Relaxed surfaces of Tm5Pb3Ge (P63/mcm)

Miller indices refer to the conventional cell with roughly a = 9.0 Å, c = 6.4 Å. A slab's termination, or an adsorbate's site, needn't be the most stable one. Unless it was free, the lattice is the bulk crystal's, which may come from another functional.

A (10-10) slab (4 Ge, 12 Pb and 20 Tm atoms), relaxed in PBEsol:
36
Lattice="6.349 0 0 0 9.0738 0 0 0 29.3187" pbc="T T F"
Pb 1.587 2.598 7.639
Pb 4.762 6.476 7.639
Tm 0 0 8.284
Tm 3.174 0 8.284
Tm 4.762 3.41 8.565
Tm 1.587 5.663 8.565
Ge 0 4.537 10.605
Ge 3.174 4.537 10.605
Pb 4.762 1.061 10.792
Tm 1.587 2.228 10.799
Tm 4.762 6.846 10.799
Pb 1.587 8.013 10.792
Tm 4.762 3.467 12.68
Tm 1.587 5.607 12.68
Tm 0 0 13.352
Tm 3.174 0 13.352
Pb 1.587 2.74 13.847
Pb 4.762 6.334 13.847
Pb 4.762 1.797 15.472
Pb 1.587 7.277 15.472
Tm 0 4.537 15.967
Tm 3.174 4.537 15.967
Tm 1.587 1.07 16.639
Tm 4.762 8.003 16.639
Tm 4.762 2.309 18.52
Pb 1.587 3.476 18.527
Pb 4.762 5.598 18.527
Tm 1.587 6.765 18.52
Ge 0 0 18.714
Ge 3.174 0 18.714
Tm 1.587 1.126 20.754
Tm 4.762 7.947 20.754
Tm 0 4.537 21.035
Tm 3.174 4.537 21.035
Pb 4.762 1.939 21.68
Pb 1.587 7.135 21.68

A (0001) slab (8 Ge, 24 Pb and 40 Tm atoms), relaxed in PBEsol:
72
Lattice="9.0738 0 0 0 15.7164 0 0 0 27.9979" pbc="T T F"
Tm 4.468 2.61 7.745
Tm 4.468 13.107 7.745
Ge 4.233 7.858 7.913
Pb 5.464 0 8.978
Pb 1.759 2.998 9.019
Pb 1.759 12.718 9.019
Pb 6.285 4.634 9.123
Pb 6.285 11.083 9.123
Tm 6.742 7.858 9.192
Pb 0.947 7.858 9.302
Tm 7.926 1.926 9.431
Tm 3.322 5.722 9.401
Tm 3.322 9.994 9.401
Tm 7.926 13.79 9.431
Tm 2.269 0 9.493
Tm 9.032 5.16 10.519
Tm 9.032 10.557 10.519
Ge 4.485 7.858 10.698
Ge 9.043 0 10.924
Tm 4.503 2.562 10.88
Tm 4.503 13.155 10.88
Pb 8.141 7.858 12.185
Tm 5.648 5.882 12.326
Tm 5.648 9.834 12.326
Pb 7.274 3.096 12.403
Pb 2.739 4.75 12.403
Tm 2.249 7.858 12.386
Pb 2.739 10.967 12.403
Pb 7.274 12.621 12.403
Pb 3.557 0 12.524
Tm 6.748 0 12.549
Tm 1.158 1.997 12.496
Tm 1.158 13.72 12.496
Tm 9.064 5.248 13.877
Ge 4.56 7.858 13.936
Tm 9.064 10.468 13.877
Ge 9.051 0 14.061
Tm 4.547 2.61 14.121
Tm 4.547 13.106 14.121
Tm 6.863 7.858 15.449
Tm 3.379 5.861 15.502
Pb 0.98 7.858 15.474
Tm 3.379 9.855 15.502
Tm 2.288 0 15.612
Pb 1.798 3.108 15.595
Pb 6.337 4.762 15.595
Pb 6.337 10.954 15.595
Pb 1.798 12.608 15.595
Tm 7.962 1.976 15.672
Tm 7.962 13.74 15.672
Pb 5.47 0 15.813
Tm 0.034 5.296 17.118
Ge 4.568 7.858 17.074
Tm 0.034 10.42 17.118
Ge 0.052 0 17.3
Tm 4.578 2.699 17.479
Tm 4.578 13.018 17.479
Tm 2.268 7.858 18.505
Tm 1.215 2.136 18.597
Tm 5.685 5.932 18.567
Tm 5.685 9.784 18.567
Tm 1.215 13.58 18.597
Pb 3.589 0 18.696
Tm 6.869 0 18.806
Pb 7.326 3.224 18.875
Pb 7.326 12.492 18.875
Pb 2.778 4.86 18.979
Pb 8.147 7.858 19.02
Pb 2.778 10.856 18.979
Ge 0.304 0 20.085
Tm 0.069 5.248 20.253
Tm 0.069 10.468 20.253

A (11-22) slab (8 Ge, 24 Pb and 40 Tm atoms), relaxed in PBEsol:
72
Lattice="11.0745 0 0 0 15.7164 0 0 0 24.5802" pbc="T T F"
Pb 7.607 0 7.755
Ge 3.844 0 8.037
Tm 1.854 1.871 8.038
Pb 6.55 4.817 8.041
Pb 6.55 10.9 8.041
Tm 1.854 13.845 8.038
Ge 9.312 7.858 8.191
Tm 8.861 2.79 8.309
Tm 8.861 12.926 8.309
Tm 3.513 5.184 8.358
Tm 3.513 10.533 8.358
Pb 0.444 4.684 8.54
Tm 0.908 7.858 8.464
Tm 6.535 7.858 8.528
Pb 0.444 11.033 8.54
Pb 10.687 0 8.912
Tm 5.544 1.937 9.199
Tm 5.544 13.779 9.199
Pb 3.699 7.858 9.953
Tm 9.114 5.916 10.317
Tm 9.114 9.801 10.317
Pb 3.056 3.074 10.729
Pb 3.056 12.642 10.729
Tm 10.918 2.615 10.943
Tm 10.918 13.101 10.943
Tm 2.773 0 10.975
Tm 8.307 0 11.001
Tm 5.441 5.27 10.971
Ge 10.994 7.858 10.989
Tm 5.441 10.446 10.971
Ge 5.552 0 11.23
Pb 7.805 3.111 11.314
Pb 7.805 12.606 11.314
Tm 1.739 5.819 11.5
Tm 1.739 9.897 11.5
Pb 7.127 7.858 11.807
Pb 0.075 0 12.774
Tm 5.463 2.039 13.08
Tm 5.463 13.677 13.08
Pb 10.471 4.748 13.267
Ge 1.65 7.858 13.35
Pb 10.471 10.969 13.267
Ge 7.283 0 13.591
Tm 1.761 2.588 13.61
Tm 7.359 5.243 13.637
Tm 4.429 7.858 13.605
Tm 9.97 7.858 13.579
Tm 7.359 10.473 13.637
Tm 1.761 13.128 13.61
Pb 4.146 4.784 13.851
Pb 4.146 10.933 13.851
Tm 9.163 1.942 14.263
Tm 9.163 13.774 14.263
Pb 3.503 0 14.628
Tm 1.658 5.921 15.381
Tm 1.658 9.795 15.381
Pb 7.59 7.858 15.668
Pb 6.759 3.175 16.041
Pb 6.759 12.542 16.041
Tm 0.667 0 16.052
Tm 6.294 0 16.116
Tm 3.689 2.674 16.222
Tm 3.689 13.042 16.222
Tm 9.416 5.068 16.271
Tm 9.416 10.648 16.271
Ge 8.964 0 16.389
Pb 0.653 3.041 16.54
Tm 5.348 5.987 16.542
Ge 3.358 7.858 16.543
Tm 5.348 9.729 16.542
Pb 0.653 12.675 16.54
Pb 10.67 7.858 16.825

A (10-11) slab (12 Ge, 36 Pb and 60 Tm atoms), relaxed in PBEsol:
108
Lattice="11.0745 0 0 3.6399 16.5549 0 0 0 30.1446" pbc="T T F"
Ge 11.324 9.903 7.65
Tm 12.725 12.221 7.811
Tm 9.245 8.046 7.943
Pb 6.958 9.965 8.303
Tm 5.374 7.202 8.522
Tm 12.645 15.673 8.618
Pb 10.876 1.829 8.663
Pb 10.215 13.661 8.777
Pb 2.975 5.224 8.895
Tm 12.824 8.018 9.062
Tm 10.888 4.847 9.163
Tm 7.034 13.026 9.179
Pb 3.99 13.791 9.193
Tm 9.198 16.549 9.195
Pb 7.875 5.561 9.386
Ge 5.48 2.635 9.748
Ge 12.782 10.625 9.969
Tm 9.957 10.762 10.025
Tm 2.732 2.406 10.18
Tm 8.202 2.489 10.215
Tm 4.514 10.687 10.158
Pb 6.73 15.944 10.776
Pb 10.378 7.704 10.871
Tm 3.604 16.356 10.944
Tm 7.179 8.213 11.007
Tm 12.737 13.176 11.31
Tm 5.482 4.914 11.419
Pb 4.062 7.804 11.37
Pb 11.469 16.154 11.455
Tm 9.036 13.97 11.713
Pb 11.073 2.947 11.776
Tm 1.657 5.689 11.771
Pb 7.352 11.29 11.861
Tm 5.466 1.276 12.556
Tm 9.162 5.393 12.581
Tm 12.802 9.481 12.599
Ge 3.558 11.564 12.594
Tm 5.419 13.633 12.567
Ge 7.377 3.313 12.731
Pb 3.449 3.496 13.306
Pb 10.8 11.774 13.254
Tm 1.743 0.784 13.409
Tm 9.071 9.08 13.433
Tm 9.144 1.528 13.894
Pb 6.73 6.917 13.872
Tm 5.404 9.885 13.87
Pb 14.087 15.178 13.867
Tm 3.55 6.55 14.268
Tm 10.883 14.847 14.266
Pb 7.764 15.412 14.315
Pb 11.483 7.122 14.368
Ge 9.081 4.053 15.023
Tm 8.192 12.37 14.989
Tm 11.897 4.105 15.067
Tm 13.659 12.345 15.077
Ge 5.401 12.397 15.122
Tm 6.29 4.08 15.155
Pb 6.718 1.039 15.83
Pb 2.999 9.329 15.777
Tm 3.599 1.603 15.879
Tm 10.932 9.9 15.877
Pb 0.395 1.272 16.278
Tm 9.078 6.565 16.275
Pb 7.752 9.533 16.273
Tm 5.338 14.922 16.251
Tm 5.411 7.37 16.711
Tm 12.739 15.667 16.735
Pb 11.033 12.955 16.838
Pb 3.682 4.676 16.89
Ge 7.105 13.138 17.413
Tm 1.68 6.97 17.545
Tm 9.063 2.817 17.577
Ge 10.924 4.887 17.551
Tm 5.32 11.058 17.564
Tm 9.016 15.175 17.589
Pb 7.13 5.161 18.284
Tm 5.446 2.48 18.432
Tm 12.825 10.761 18.374
Pb 3.409 13.503 18.369
Pb 3.013 0.297 18.689
Tm 9 11.536 18.725
Tm 1.745 3.275 18.834
Pb 10.42 8.646 18.775
Tm 7.303 8.237 19.138
Tm 10.878 0.094 19.201
Pb 4.104 8.747 19.273
Pb 7.752 0.507 19.369
Tm 6.28 13.961 19.929
Tm 9.968 5.764 19.987
Tm 11.75 14.045 19.965
Tm 4.525 5.688 20.119
Ge 1.7 5.826 20.175
Ge 9.002 13.816 20.397
Pb 6.607 10.889 20.758
Tm 8.923 16.456 20.95
Pb 10.492 2.66 20.952
Tm 7.448 3.424 20.966
Tm 3.594 11.604 20.982
Tm 12.732 8.432 21.082
Pb 11.507 11.227 21.25
Pb 4.267 2.79 21.368
Tm 1.837 0.778 21.527
Pb 3.606 14.622 21.481
Tm 9.108 9.248 21.622
Pb 7.524 6.486 21.842
Tm 5.237 8.405 22.201
Tm 1.757 4.23 22.334
Ge 3.158 6.548 22.494

A (11-20) slab (6 Ge, 18 Pb and 30 Tm atoms), relaxed in PBEsol:
54
Lattice="6.349 0 0 0 15.7164 0 0 0 28.9641" pbc="T T F"
Tm 4.762 0 7.821
Pb 4.762 3.145 8.159
Pb 4.762 12.572 8.159
Tm 1.587 2.287 8.805
Tm 1.587 13.429 8.805
Pb 4.762 7.858 9.103
Ge 0.252 0 9.787
Ge 2.923 0 9.787
Tm 3.23 5.174 9.995
Tm 6.293 5.174 9.995
Tm 3.23 10.542 9.995
Tm 6.293 10.542 9.995
Pb 1.587 7.858 10.684
Tm 4.762 1.856 11.072
Tm 4.762 13.861 11.072
Pb 1.587 3.059 11.768
Pb 1.587 12.658 11.768
Tm 4.762 7.858 12.218
Tm 1.587 0 12.262
Pb 4.762 4.733 12.732
Pb 4.762 10.983 12.732
Tm 1.587 5.876 13.317
Tm 1.587 9.84 13.317
Pb 4.762 0 13.499
Tm 0 2.625 14.482
Tm 3.174 2.625 14.482
Ge 0 7.858 14.482
Ge 3.174 7.858 14.482
Tm 0 13.091 14.482
Tm 3.174 13.091 14.482
Pb 1.587 0 15.465
Tm 4.762 5.876 15.647
Tm 4.762 9.84 15.647
Pb 1.587 4.733 16.232
Pb 1.587 10.983 16.232
Tm 4.762 0 16.702
Tm 1.587 7.858 16.746
Pb 4.762 3.059 17.196
Pb 4.762 12.658 17.196
Tm 1.587 1.856 17.892
Tm 1.587 13.861 17.892
Pb 4.762 7.858 18.28
Tm 0.056 5.174 18.969
Tm 3.119 5.174 18.969
Tm 0.056 10.542 18.969
Tm 3.119 10.542 18.969
Ge 3.426 0 19.177
Ge 6.097 0 19.177
Pb 1.587 7.858 19.862
Tm 4.762 2.287 20.159
Tm 4.762 13.429 20.159
Pb 1.587 3.145 20.805
Pb 1.587 12.572 20.805
Tm 1.587 0 21.143

A (21-32) slab (10 Ge, 30 Pb and 50 Tm atoms), relaxed in PBEsol:
90
Lattice="11.0745 0 0 3.7948 18.848 0 0 0 25.4213" pbc="T T F"
Tm 2.27 0.719 7.83
Pb 2.14 3.881 7.816
Tm 4.064 10.017 7.766
Pb 9.934 0.4 7.908
Ge 7.413 13.943 7.904
Tm 3.8 6.496 7.992
Tm 7.378 11.207 8.044
Pb 5.284 0.275 8.135
Ge 5.215 4.17 8.231
Pb 6.421 8.171 8.457
Tm 4.711 13.722 8.538
Tm 10.051 13.796 8.612
Pb 12.641 8.552 8.827
Tm 11.484 17.34 8.94
Tm 7.361 2.371 9
Tm 9.572 7.873 8.982
Tm 7.507 16.515 9.068
Pb 9.456 4.753 9.152
Pb 9.872 10.992 9.724
Tm 13.083 11.527 9.742
Pb 12.923 14.66 9.694
Tm 11.385 2.274 9.851
Tm 3.848 17.299 10.005
Tm 6.594 5.653 10.345
Tm 3.812 2.947 10.354
Pb 5.167 11.308 10.371
Tm 12.136 5.734 10.483
Ge 3.844 5.727 10.621
Ge 5.585 15.287 10.619
Pb 2.542 0.145 10.884
Tm 7.476 13.242 10.969
Tm 3.843 8.488 11.075
Pb 8.884 0.503 11.15
Tm 7.528 9.309 11.191
Pb 9.513 15.586 11.183
Tm 9.533 18.78 11.244
Tm 11.191 12.962 11.904
Tm 9.319 3.474 12.025
Pb 9.22 6.688 11.99
Tm 11.199 9.164 12.031
Pb 6.235 3.011 12.146
Tm 3.748 13.852 12.137
Pb 1.447 3.369 12.59
Tm 12.169 16.573 12.565
Ge 1.975 7.179 12.711
Ge 3.872 16.603 12.711
Pb 2.503 10.989 12.831
Tm 6.65 16.633 12.856
Tm 0.202 0.505 13.284
Pb 8.789 11.346 13.275
Tm 3.825 5.193 13.39
Pb 5.804 7.669 13.432
Tm 5.705 10.883 13.397
Tm 3.833 1.396 13.517
Tm 7.496 5.049 14.23
Tm 9.286 14.426 14.177
Pb 9.306 17.62 14.238
Tm 11.181 5.869 14.347
Pb 6.14 13.854 14.271
Tm 7.549 1.115 14.452
Pb 12.482 14.213 14.538
Ge 11.18 8.63 14.801
Ge 13.234 17.918 14.802
Tm 2.888 8.623 14.938
Pb 9.857 3.05 15.05
Tm 8.43 8.704 15.076
Tm 11.212 11.41 15.067
Tm 3.896 15.907 15.417
Tm 3.639 12.083 15.57
Tm 1.941 2.831 15.68
Pb 5.152 3.366 15.697
Pb 5.896 18.546 15.727
Pb 5.568 9.604 16.27
Tm 5.453 6.485 16.44
Tm 7.663 11.987 16.422
Tm 11.312 16.69 16.353
Tm 7.335 15.865 16.481
Pb 2.383 5.806 16.594
Tm 4.973 0.561 16.809
Tm 10.313 0.636 16.883
Pb 8.604 6.186 16.964
Ge 9.81 10.188 17.19
Pb 9.74 14.082 17.286
Tm 7.646 3.151 17.377
Tm 11.224 7.862 17.429
Ge 7.611 0.414 17.518
Pb 5.091 13.957 17.513
Pb 12.884 10.477 17.605
Tm 12.754 13.638 17.591
Tm 10.96 4.34 17.656
